Relaxed structures from a DFT study of interstitial Ru at the Lomer edge dislocation in Si (Fd-3m)

They can include metastable forms and reference structures, such as a clean host or a free molecule. Learned potentials proposed many of the starting structures, and made any amorphous part.

The defect in the dipole's cell (RuSi560, charge +1, net moment 1 μB), relaxed in r2SCAN:
561
Lattice="19.118 -19.3038 -1.9265 19.1181 19.3038 1.9234 0 0 15.3992" pbc="T T T"
Si 19.195 -17.25 -0.001
Si 21.214 -15.866 -0.002
Si 17.384 -15.841 -0.001
Si 15.899 -11.678 0.001
Si 19.631 -11.739 -0.001
Si 23.47 -11.732 -0.002
Si 12.139 -11.537 0.021
Si 25.45 -10.367 -0.002
Si 14.064 -10.28 0.006
Si 17.788 -10.316 -0.001
Si 21.554 -10.344 -0.002
Si 8.274 -6.473 -0.001
Si 12.114 -6.473 -0.002
Si 15.827 -6.308 0
Si 19.53 -6.192 -0.001
Si 23.397 -6.163 -0.002
Si 27.351 -6.032 -0.002
Si 31.275 -6.033 -0.002
Si 10.194 -5.238 -0.001
Si 6.491 -5.023 -0.001
Si 13.897 -5.024 -0.001
Si 17.578 -4.813 -0.001
Si 21.394 -4.804 -0.001
Si 25.29 -4.735 -0.002
Si 33.337 -4.74 -0.002
Si 29.313 -4.569 -0.002
Si 9.003 -1.244 -0.001
Si 11.384 -1.245 0
Si 5.411 -0.765 0
Si 14.975 -0.764 -0.001
Si 1.54 -0.709 0
Si 18.846 -0.708 -0.001
Si 22.714 -0.667 -0.001
Si 35.902 -0.666 -0.003
Si 31.962 -0.551 -0.003
Si 26.638 -0.51 -0.002
Si 18.853 -18.594 1.924
Si 17.579 -14.486 1.924
Si 21.396 -14.496 1.923
Si 19.532 -13.107 1.923
Si 23.397 -13.134 1.923
Si 15.827 -12.991 1.925
Si 10.191 -9.016 1.923
Si 14.056 -9.001 1.93
Si 17.786 -8.981 1.925
Si 21.553 -8.953 1.923
Si 25.45 -8.932 1.923
Si 29.312 -8.925 1.923
Si 8.263 -7.748 1.923
Si 12.125 -7.75 1.921
Si 15.899 -7.616 1.927
Si 19.629 -7.559 1.924
Si 23.471 -7.566 1.922
Si 27.376 -7.481 1.923
Si 10.194 -3.993 1.924
Si 6.584 -3.722 1.924
Si 13.804 -3.722 1.923
Si 17.387 -3.458 1.924
Si 21.213 -3.434 1.923
Si 25.164 -3.332 1.918
Si 33.466 -3.342 1.922
Si 29.313 -3.107 1.922
Si 8.505 -2.477 1.924
Si 11.882 -2.478 1.925
Si 4.987 -2.098 1.925
Si 15.4 -2.097 1.923
Si 19.196 -2.051 1.924
Si 23.054 -2.018 1.924
Si 35.57 -2.019 1.923
Si 27.061 -1.879 1.917
Si 31.568 -1.896 1.925
Si 7.939 1.895 1.925
Si 12.447 1.895 1.925
Si 3.937 2.021 1.925
Si 16.45 2.021 1.925
Si 20.311 2.056 1.925
Si 24.117 2.1 1.923
Si 34.512 2.1 1.922
Si 30.986 2.48 1.92
Si 10.193 3.112 1.925
Si 6.044 3.344 1.925
Si 14.342 3.343 1.925
Si 18.291 3.438 1.925
Si 22.122 3.465 1.927
Si 25.702 3.738 1.923
Si 32.912 3.728 1.928
Si 29.31 4.019 1.915
Si 8.257 7.485 1.925
Si 12.129 7.484 1.925
Si 16.034 7.571 1.925
Si 19.873 7.566 1.926
Si 23.597 7.643 1.944
Si 27.386 7.718 1.935
Si 10.193 8.929 1.925
Si 14.055 8.937 1.925
Si 17.95 8.96 1.925
Si 21.708 9 1.929
Si 25.463 8.997 1.915
Si 29.309 9.004 1.919
Si 23.683 12.992 1.922
Si 16.112 13.138 1.925
Si 19.975 13.111 1.925
Si 18.111 14.5 1.924
Si 21.929 14.486 1.923
Si 27.621 2.418 2.006
Si 19.203 -17.25 3.849
Si 21.219 -15.866 3.848
Si 17.395 -15.842 3.848
Si 15.896 -11.678 3.849
Si 19.629 -11.739 3.848
Si 23.47 -11.732 3.848
Si 12.124 -11.56 3.848
Si 25.45 -10.367 3.847
Si 14.049 -10.296 3.847
Si 17.786 -10.317 3.849
Si 21.553 -10.344 3.847
Si 8.273 -6.473 3.849
Si 12.114 -6.473 3.846
Si 19.53 -6.192 3.848
Si 23.398 -6.162 3.845
Si 27.351 -6.032 3.847
Si 31.275 -6.033 3.847
Si 10.194 -5.239 3.848
Si 6.491 -5.023 3.849
Si 13.897 -5.023 3.848
Si 17.579 -4.813 3.85
Si 21.395 -4.804 3.848
Si 25.291 -4.733 3.845
Si 33.337 -4.738 3.848
Si 29.312 -4.569 3.847
Si 9.003 -1.245 3.849
Si 11.385 -1.246 3.85
Si 14.974 -0.765 3.849
Si 1.544 -0.711 3.85
Si 18.847 -0.708 3.849
Si 22.721 -0.665 3.848
Si 35.91 -0.667 3.847
Si 31.977 -0.549 3.848
Si 7.547 0.545 3.85
Si 12.84 0.545 3.849
Si 16.782 0.668 3.849
Si 20.656 0.712 3.849
Si 24.532 0.766 3.85
Si 34.104 0.766 3.848
Si 10.193 4.573 3.849
Si 6.17 4.741 3.849
Si 14.217 4.741 3.85
Si 18.11 4.808 3.85
Si 8.232 6.037 3.849
Si 12.155 6.037 3.849
Si 16.108 6.169 3.849
Si 23.678 6.307 3.85
Si 31.226 6.463 3.847
Si 25.463 10.286 3.844
Si 14.057 10.371 3.85
Si 16.036 11.736 3.85
Si 23.616 11.676 3.844
Si 12.13 11.823 3.849
Si 22.119 15.843 3.848
Si 18.293 15.869 3.849
Si 20.31 17.251 3.848
Si 10.197 -10.288 3.853
Si 15.827 -6.307 3.852
Si 5.413 -0.766 3.85
Si 26.653 -0.558 3.856
Si 3.606 0.668 3.85
Si 28.15 1.199 3.904
Si 30.521 1.24 3.856
Si 21.924 4.818 3.851
Si 25.616 5.03 3.852
Si 33.017 5.026 3.852
Si 29.291 5.242 3.854
Si 19.973 6.197 3.85
Si 27.384 6.484 3.876
Si 17.954 10.349 3.85
Si 21.718 10.328 3.855
Si 19.874 11.748 3.851
Si 18.854 -18.593 5.773
Si 17.584 -14.485 5.773
Si 21.398 -14.495 5.773
Si 19.535 -13.106 5.773
Si 23.398 -13.134 5.773
Si 15.832 -12.991 5.774
Si 10.197 -9.005 5.774
Si 14.048 -9.012 5.773
Si 17.784 -8.981 5.774
Si 21.552 -8.953 5.771
Si 25.449 -8.932 5.772
Si 29.312 -8.925 5.772
Si 8.262 -7.746 5.774
Si 12.129 -7.743 5.774
Si 15.893 -7.624 5.774
Si 19.629 -7.559 5.773
Si 23.471 -7.566 5.771
Si 27.376 -7.481 5.772
Si 10.194 -3.994 5.774
Si 6.584 -3.723 5.774
Si 13.803 -3.724 5.774
Si 17.388 -3.456 5.773
Si 21.214 -3.433 5.773
Si 25.159 -3.344 5.774
Si 33.466 -3.342 5.772
Si 29.315 -3.112 5.774
Si 8.506 -2.479 5.774
Si 11.882 -2.479 5.774
Si 4.988 -2.099 5.775
Si 15.399 -2.098 5.774
Si 19.197 -2.05 5.774
Si 23.055 -2.018 5.773
Si 35.57 -2.018 5.772
Si 27.058 -1.906 5.779
Si 31.571 -1.895 5.774
Si 7.94 1.895 5.774
Si 12.447 1.895 5.774
Si 3.941 2.021 5.775
Si 16.448 2.021 5.774
Si 20.305 2.055 5.774
Si 24.1 2.098 5.774
Si 34.528 2.1 5.773
Si 27.622 2.48 5.791
Si 31.009 2.481 5.777
Si 10.193 3.112 5.774
Si 6.045 3.344 5.774
Si 14.341 3.343 5.775
Si 18.288 3.438 5.774
Si 22.114 3.46 5.775
Si 25.698 3.718 5.774
Si 32.931 3.723 5.775
Si 29.314 3.988 5.774
Si 8.258 7.485 5.774
Si 12.13 7.484 5.774
Si 16.036 7.571 5.774
Si 19.877 7.564 5.775
Si 23.611 7.623 5.774
Si 27.38 7.761 5.79
Si 10.194 8.928 5.774
Si 14.056 8.936 5.774
Si 17.953 8.958 5.775
Si 21.721 8.985 5.774
Si 25.451 9.013 5.776
Si 23.683 12.992 5.77
Si 16.111 13.139 5.774
Si 19.975 13.112 5.776
Si 18.111 14.5 5.775
Si 21.929 14.486 5.771
Si 19.204 -17.25 7.698
Si 21.219 -15.866 7.698
Si 17.395 -15.842 7.697
Si 15.897 -11.678 7.698
Si 19.63 -11.738 7.698
Si 23.47 -11.732 7.698
Si 12.124 -11.56 7.699
Si 25.449 -10.367 7.698
Si 10.198 -10.288 7.697
Si 14.05 -10.296 7.699
Si 17.786 -10.317 7.698
Si 21.554 -10.343 7.698
Si 8.273 -6.473 7.7
Si 12.114 -6.473 7.701
Si 15.827 -6.307 7.696
Si 19.531 -6.191 7.698
Si 23.394 -6.167 7.698
Si 27.35 -6.034 7.697
Si 31.276 -6.035 7.697
Si 10.194 -5.239 7.7
Si 6.49 -5.023 7.7
Si 13.897 -5.024 7.701
Si 17.579 -4.813 7.697
Si 21.395 -4.803 7.698
Si 25.286 -4.743 7.698
Si 33.337 -4.739 7.697
Si 29.314 -4.573 7.697
Si 9.003 -1.245 7.699
Si 11.385 -1.246 7.699
Si 5.413 -0.766 7.7
Si 14.974 -0.765 7.699
Si 1.544 -0.711 7.699
Si 18.846 -0.709 7.699
Si 22.719 -0.666 7.699
Si 35.909 -0.667 7.697
Si 26.661 -0.55 7.698
Si 31.97 -0.545 7.697
Si 7.547 0.545 7.699
Si 12.84 0.545 7.699
Si 3.606 0.668 7.7
Si 16.782 0.668 7.699
Si 20.655 0.712 7.699
Si 24.528 0.765 7.699
Si 34.102 0.767 7.697
Si 28.128 1.23 7.698
Si 30.51 1.241 7.697
Si 10.194 4.573 7.699
Si 6.171 4.742 7.699
Si 14.216 4.741 7.699
Si 18.109 4.808 7.699
Si 21.925 4.817 7.699
Si 25.606 5.024 7.699
Si 33.022 5.027 7.697
Si 29.315 5.24 7.697
Si 8.232 6.037 7.699
Si 12.155 6.037 7.699
Si 16.108 6.169 7.699
Si 19.973 6.196 7.699
Si 23.678 6.31 7.698
Si 27.392 6.468 7.698
Si 31.237 6.472 7.697
Si 17.954 10.349 7.699
Si 21.723 10.321 7.699
Si 25.453 10.3 7.698
Si 14.057 10.371 7.699
Si 16.036 11.736 7.699
Si 19.877 11.742 7.699
Si 23.61 11.685 7.698
Si 12.13 11.822 7.698
Si 22.121 15.841 7.699
Si 18.293 15.87 7.699
Si 20.312 17.249 7.698
Si 18.852 -18.593 9.623
Si 17.58 -14.485 9.622
Si 21.396 -14.496 9.623
Si 19.533 -13.106 9.623
Si 23.397 -13.134 9.623
Si 15.828 -12.99 9.622
Si 10.191 -9.016 9.626
Si 14.056 -9.001 9.616
Si 17.786 -8.981 9.623
Si 21.553 -8.952 9.624
Si 25.45 -8.932 9.623
Si 29.312 -8.925 9.623
Si 8.263 -7.748 9.626
Si 12.125 -7.75 9.627
Si 15.9 -7.616 9.621
Si 19.63 -7.558 9.623
Si 23.471 -7.566 9.625
Si 27.376 -7.481 9.623
Si 10.194 -3.993 9.624
Si 6.584 -3.722 9.625
Si 13.804 -3.722 9.625
Si 17.387 -3.458 9.623
Si 21.214 -3.433 9.624
Si 25.159 -3.345 9.621
Si 33.466 -3.342 9.622
Si 29.315 -3.112 9.621
Si 8.506 -2.478 9.624
Si 11.882 -2.478 9.624
Si 4.987 -2.098 9.625
Si 15.4 -2.097 9.624
Si 19.196 -2.052 9.623
Si 23.055 -2.018 9.623
Si 35.571 -2.019 9.621
Si 27.057 -1.906 9.617
Si 31.571 -1.895 9.62
Si 7.94 1.895 9.624
Si 12.447 1.895 9.624
Si 3.941 2.021 9.624
Si 16.448 2.021 9.624
Si 20.305 2.055 9.623
Si 24.1 2.098 9.624
Si 34.528 2.1 9.62
Si 27.623 2.48 9.605
Si 31.01 2.48 9.617
Si 10.193 3.112 9.624
Si 6.046 3.344 9.624
Si 14.341 3.343 9.624
Si 18.288 3.438 9.624
Si 22.114 3.46 9.623
Si 25.698 3.718 9.625
Si 32.932 3.723 9.619
Si 29.315 3.988 9.619
Si 8.257 7.485 9.624
Si 12.13 7.485 9.624
Si 16.035 7.571 9.624
Si 19.876 7.565 9.623
Si 23.612 7.623 9.622
Si 27.38 7.762 9.606
Si 10.194 8.929 9.624
Si 14.056 8.936 9.624
Si 17.952 8.959 9.624
Si 21.721 8.985 9.623
Si 25.451 9.014 9.62
Si 23.683 12.991 9.627
Si 16.111 13.138 9.624
Si 19.975 13.113 9.622
Si 18.111 14.501 9.623
Si 21.93 14.486 9.625
Si 19.195 -17.249 11.548
Si 21.214 -15.866 11.547
Si 17.385 -15.84 11.547
Si 15.899 -11.678 11.546
Si 19.631 -11.739 11.547
Si 23.47 -11.732 11.547
Si 12.139 -11.537 11.526
Si 25.45 -10.367 11.548
Si 14.064 -10.28 11.541
Si 17.788 -10.316 11.548
Si 21.554 -10.344 11.548
Si 8.274 -6.472 11.55
Si 12.114 -6.473 11.55
Si 15.827 -6.308 11.548
Si 19.531 -6.192 11.548
Si 27.351 -6.032 11.548
Si 31.275 -6.033 11.548
Si 10.194 -5.238 11.549
Si 6.491 -5.023 11.55
Si 13.897 -5.024 11.549
Si 17.579 -4.813 11.548
Si 21.395 -4.804 11.549
Si 33.337 -4.739 11.547
Si 29.312 -4.569 11.548
Si 9.003 -1.244 11.549
Si 11.385 -1.245 11.549
Si 5.413 -0.765 11.55
Si 14.975 -0.765 11.549
Si 1.544 -0.71 11.55
Si 18.846 -0.709 11.549
Si 22.721 -0.664 11.549
Si 35.91 -0.667 11.547
Si 26.653 -0.558 11.539
Si 31.976 -0.549 11.546
Si 7.547 0.545 11.549
Si 12.84 0.546 11.549
Si 3.606 0.668 11.549
Si 16.782 0.669 11.548
Si 20.656 0.712 11.547
Si 24.532 0.767 11.548
Si 34.104 0.766 11.545
Si 28.15 1.199 11.492
Si 30.521 1.241 11.539
Si 10.193 4.573 11.549
Si 6.17 4.742 11.549
Si 14.217 4.741 11.549
Si 18.11 4.808 11.549
Si 21.924 4.818 11.546
Si 25.618 5.031 11.547
Si 33.018 5.026 11.542
Si 29.293 5.241 11.538
Si 8.232 6.037 11.549
Si 12.155 6.037 11.549
Si 16.108 6.169 11.549
Si 19.973 6.198 11.547
Si 23.679 6.307 11.546
Si 27.387 6.484 11.52
Si 31.227 6.464 11.547
Si 17.953 10.35 11.548
Si 21.717 10.329 11.542
Si 14.057 10.371 11.549
Si 16.036 11.737 11.549
Si 19.873 11.749 11.546
Si 12.13 11.823 11.55
Si 22.12 15.843 11.549
Si 18.293 15.869 11.548
Si 20.31 17.251 11.548
Si 23.398 -6.161 11.55
Si 25.291 -4.733 11.551
Si 25.463 10.286 11.553
Si 23.616 11.676 11.552
Si 27.619 2.417 13.39
Si 18.847 -18.592 13.473
Si 17.585 -14.488 13.473
Si 21.397 -14.497 13.473
Si 19.536 -13.105 13.473
Si 23.397 -13.134 13.472
Si 15.839 -12.987 13.473
Si 10.191 -9.016 13.474
Si 14.052 -9.006 13.473
Si 17.785 -8.982 13.473
Si 21.552 -8.953 13.473
Si 25.449 -8.932 13.473
Si 29.312 -8.925 13.473
Si 12.124 -7.75 13.474
Si 8.263 -7.747 13.474
Si 15.896 -7.619 13.473
Si 19.629 -7.559 13.473
Si 23.471 -7.566 13.473
Si 27.376 -7.481 13.473
Si 10.194 -3.992 13.474
Si 6.584 -3.721 13.474
Si 13.804 -3.722 13.474
Si 17.388 -3.458 13.473
Si 21.214 -3.434 13.473
Si 25.164 -3.332 13.477
Si 33.466 -3.342 13.473
Si 29.313 -3.107 13.473
Si 8.506 -2.477 13.474
Si 11.882 -2.478 13.474
Si 4.987 -2.098 13.475
Si 15.4 -2.097 13.473
Si 19.197 -2.051 13.473
Si 23.054 -2.017 13.473
Si 35.57 -2.019 13.472
Si 27.061 -1.878 13.479
Si 31.568 -1.896 13.47
Si 7.939 1.896 13.474
Si 12.447 1.895 13.474
Si 3.937 2.022 13.474
Si 16.45 2.022 13.473
Si 20.311 2.055 13.472
Si 24.115 2.1 13.476
Si 34.513 2.1 13.471
Si 30.987 2.481 13.473
Si 10.193 3.112 13.474
Si 6.043 3.344 13.474
Si 14.342 3.343 13.474
Si 18.291 3.438 13.473
Si 22.121 3.465 13.47
Si 25.703 3.737 13.476
Si 32.914 3.727 13.465
Si 29.309 4.016 13.476
Si 8.257 7.485 13.474
Si 12.129 7.484 13.474
Si 16.034 7.571 13.474
Si 19.873 7.566 13.471
Si 23.596 7.645 13.451
Si 27.387 7.717 13.462
Si 10.193 8.929 13.474
Si 14.055 8.936 13.474
Si 17.95 8.96 13.473
Si 21.707 9.001 13.467
Si 25.464 8.996 13.48
Si 29.309 9.004 13.477
Si 23.683 12.993 13.474
Si 16.111 13.139 13.474
Si 19.975 13.112 13.473
Si 18.111 14.5 13.474
Si 21.929 14.487 13.474
Si 7.546 0.545 15.399
Si 12.84 0.546 15.399
Si 3.603 0.669 15.399
Si 16.782 0.669 15.398
Si 20.655 0.713 15.398
Si 24.515 0.774 15.399
Si 34.092 0.768 15.396
Si 28.148 1.258 15.399
Si 30.523 1.255 15.396
Ru 27.505 3.839 15.399
Si 10.193 4.573 15.399
Si 6.17 4.741 15.399
Si 14.214 4.74 15.399
Si 18.102 4.807 15.399
Si 21.9 4.808 15.398
Si 33.039 5.014 15.397
Si 25.474 5.087 15.4
Si 29.418 5.312 15.395
Si 8.232 6.037 15.399
Si 12.153 6.037 15.399
Si 16.104 6.169 15.399
Si 19.96 6.201 15.398
Si 23.592 6.37 15.396
Si 27.386 6.445 15.399
Si 31.313 6.532 15.396
Si 17.954 10.349 15.399
Si 21.72 10.326 15.398
Si 25.461 10.289 15.397
Si 14.057 10.371 15.399
Si 16.036 11.736 15.399
Si 19.875 11.746 15.398
Si 23.615 11.678 15.397
Si 12.13 11.823 15.399
Si 22.12 15.843 15.399
Si 18.293 15.87 15.399
Si 20.31 17.251 15.398
